Crystal record: Zn6InSn (P-6m2)

This crystal was modelled from Mg6InSn (P-6m2; itself a constructed crystal) by replacing Mg by Zn.

Structure relaxed by r2SCAN in our DFT code. Relaxed separately: PBEsol (our DFT code), the machine-learned potential MACE-MPA-0 and r2SCAN+D3(BJ) (VASP).

Computing times, on virtual CPUs of a shared AMD EPYC server
Method | k-points | One run
r2SCAN (our DFT code) | 7×7×7 | 49 s on 1 CPU
PBEsol (our DFT code) | 7×7×7 | 32 s on 1 CPU
v2-sregTM (VASP) | 7×7×7 | not given
r2SCAN+D3(BJ) (VASP) | 7×7×7 | not given
HSE06 (our DFT code) | 6×6×6 | 66 s on 4 CPUs
HSE12s (our DFT code) | 6×6×6 | 75 s on 4 CPUs
MACE-MPA-0 | n/a | under 1 s on 1 CPU
One run is the wall time to compute the 8-atom cell from scratch, at fixed geometry with those k-points, plus any analysis of its bands, orbitals and charges, which differs between methods.

A machine-learned potential finds that this structure, once disturbed, distorts and gains at least 61 meV per atom. The density of states is a broadened average over interpolated bands, and can be 20% or more from the value at the Fermi level itself.

data_Zn6InSn
_symmetry_space_group_name_H-M 'P-6m2'
_symmetry_Int_Tables_number 187
_cell_length_a 5.717
_cell_length_b 5.717
_cell_length_c 4.991
_cell_angle_alpha 90
_cell_angle_beta 90
_cell_angle_gamma 120
loop_
_atom_site_label
_atom_site_fract_x
_atom_site_fract_y
_atom_site_fract_z
Zn1 0.1745 0.349 0
Zn2 0.0144 0.5072 0.5
In1 0.6667 0.3333 0
Sn1 0 0 0.5

Method | Formation energy (eV/atom) | Volume per atom (Å³) | Density of states at E_F (states/eV per atom) | Highest phonon at Γ (cm⁻¹)
r2SCAN | 0.186 | 17.66 | 0.33 | n/a
PBEsol | 0.143 | 17.40 | 0.34 | 175
MACE-MPA-0 | 0.112 | 18.55 | n/a | 173
r2SCAN+D3(BJ) | 0.183 | 17.25 | 0.32 | n/a

It has no band gap in r2SCAN, and the states at the Fermi level are mainly Zn s and Zn p. It has none in HSE06 or HSE12s either. With 9×9×9 k-points in place of 7×7×7, r2SCAN gives a density of states at E_F of 0.37 states/eV per atom.

At 0 K, PBEsol finds it unstable against strain. In r2SCAN it is unstable against its elements.